Relaxed structures: In0.375Ga0.625N/In0.3125Al0.125Ga0.5625N on In0.375Ga0.625N(10−10)

Each layer is strained to the substrate's lattice, and an alloy is one quasirandom cell.

Bulk In0.3125Al0.125Ga0.5625N, strained in its (10-10) plane (In0.3125Al0.125Ga0.5625N), relaxed in r2SCAN+rVV10:
{"group": "Cm", "cell": {"a": 11.287, "b": 6.634, "c": 10.762, "beta": 90.0}, "sites": [["Al", "2a", 0.1657, 0.5, 0.6388], ["Al", "2a", 0.3348, 0.5, 0.8747], ["Ga", "2a", 0.1665, 0, 0.1207], ["Ga", "2a", 0.168, 0.5, 0.1122], ["Ga", "2a", 0.3354, 0, 0.3745], ["Ga", "4b", 0.0816, 0.2497, 0.8774], ["Ga", "4b", 0.4166, 0.2476, 0.63], ["Ga", "4b", 0.4167, 0.2528, 0.1197], ["In", "2a", 0.1641, 0, 0.6266], ["In", "2a", 0.3327, 0.5, 0.3775], ["In", "2a", 0.3355, 0, 0.8788], ["In", "4b", 0.084, 0.258, 0.3712], ["N", "2a", 0.1561, 0, 0.9383], ["N", "2a", 0.166, 0.5, 0.4645], ["N", "2a", 0.1703, 0.5, 0.93], ["N", "2a", 0.1748, 0, 0.4289], ["N", "2a", 0.3318, 0.5, 0.694], ["N", "2a", 0.333, 0.5, 0.1761], ["N", "2a", 0.3358, 0, 0.1831], ["N", "2a", 0.3427, 0, 0.6832], ["N", "4b", 0.0801, 0.268, 0.6948], ["N", "4b", 0.0849, 0.2534, 0.1707], ["N", "4b", 0.4115, 0.235, 0.4471], ["N", "4b", 0.4179, 0.2716, 0.9382]]}

A superlattice of the two layers (4 Al, 38 Ga, 22 In and 64 N atoms), relaxed in r2SCAN:
128
Lattice="10.762 0 0 0 6.634 0 0 0 22.7811" pbc="T T T"
In 9.401 1.671 0.918
N 0.77 1.806 0.938
N 0.77 4.826 0.932
In 9.403 4.963 0.904
Ga 4.027 1.706 0.984
Ga 4.025 4.934 0.966
N 5.995 4.989 1.104
N 5.999 1.653 1.167
N 3.464 0 1.756
Ga 1.454 3.318 1.949
N 8.519 3.322 1.885
In 1.345 6.63 1.903
N 3.417 3.325 1.983
Ga 6.591 3.348 2.011
Ga 6.681 6.609 2.004
N 8.67 6.63 2.022
N 0.849 3.319 3.846
In 9.459 3.339 3.788
N 6.117 6.53 3.837
In 4.009 6.618 3.823
Ga 3.986 3.343 3.89
N 5.957 3.438 3.855
N 0.658 6.619 3.95
Ga 9.402 6.614 3.857
Ga 1.377 1.65 4.817
N 8.822 1.576 4.751
In 6.7 1.676 4.802
Ga 1.373 4.976 4.83
Ga 6.694 4.982 4.815
N 8.651 5.053 4.753
N 3.354 1.744 4.857
N 3.325 4.897 4.879
N 0.799 1.553 6.677
Ga 4.039 1.672 6.716
Ga 4.076 4.968 6.7
N 6.068 4.973 6.716
N 0.748 5.076 6.673
In 9.422 1.629 6.773
N 6.003 1.669 6.813
In 9.362 4.993 6.753
N 3.488 3.33 7.569
Ga 1.459 6.622 7.631
N 3.434 6.627 7.642
Ga 6.601 0.02 7.682
In 1.367 3.325 7.716
Ga 6.7 3.303 7.673
N 8.527 0.001 7.764
N 8.686 3.309 7.874
N 5.961 0.111 9.531
N 6.133 3.229 9.495
N 0.833 6.629 9.506
Ga 3.983 0.019 9.564
In 4.021 3.305 9.629
In 9.454 0.018 9.66
Ga 9.411 3.3 9.718
N 0.66 3.302 9.77
Ga 6.713 1.68 10.472
In 6.731 4.989 10.48
N 3.293 1.538 10.577
Ga 1.342 1.593 10.558
Ga 1.343 5.026 10.559
N 3.32 5.098 10.571
N 8.685 1.742 10.664
N 8.856 4.887 10.674
N 5.996 1.761 12.285
N 0.627 1.478 12.386
Ga 4.017 1.62 12.394
N 5.943 4.88 12.44
Ga 3.988 5.016 12.423
N 0.671 5.141 12.405
Ga 9.419 1.648 12.47
Ga 9.468 4.98 12.495
N 3.414 3.305 13.166
In 6.697 0.023 13.311
In 1.298 3.299 13.289
Ga 6.735 3.307 13.266
Al 1.347 0.003 13.361
N 3.295 0.012 13.415
N 8.794 3.314 13.387
N 8.856 6.631 13.399
N 6.131 3.297 15.085
N 5.78 0.008 15.211
In 4.002 3.312 15.216
N 0.754 6.633 15.208
Ga 9.549 6.632 15.237
Al 3.903 0.003 15.263
N 0.687 3.313 15.339
Ga 9.474 3.313 15.255
In 6.757 5.009 16.141
N 8.92 4.993 16.147
N 3.3 1.544 16.221
In 6.765 1.615 16.167
N 8.925 1.635 16.15
Ga 1.333 1.654 16.198
Ga 1.334 4.975 16.194
N 3.304 5.087 16.215
Ga 9.478 1.673 18.025
N 0.676 1.791 18.045
N 0.674 4.84 18.042
Ga 9.474 4.958 18.023
Ga 3.99 1.642 18.072
N 5.957 1.565 18.124
Ga 3.994 4.99 18.069
N 5.963 5.067 18.114
N 8.798 0 18.913
N 8.864 3.315 18.924
N 3.408 6.632 18.916
Ga 6.731 0 18.988
Al 1.361 3.316 18.965
N 3.307 3.317 19.03
In 6.707 3.315 19.046
In 1.299 6.632 19.016
N 6.123 0.007 20.807
Ga 9.455 0.004 20.8
N 0.755 3.315 20.797
Ga 9.542 3.314 20.761
In 3.997 0.002 20.946
Al 3.911 3.316 20.901
N 5.78 3.31 20.947
N 0.678 0.002 21.087
N 8.863 1.682 21.623
N 8.869 4.953 21.612
Ga 1.354 1.722 21.859
In 6.719 1.686 21.911
N 3.325 1.809 21.906
N 3.321 4.827 21.896
Ga 1.352 4.911 21.852
In 6.727 4.948 21.876
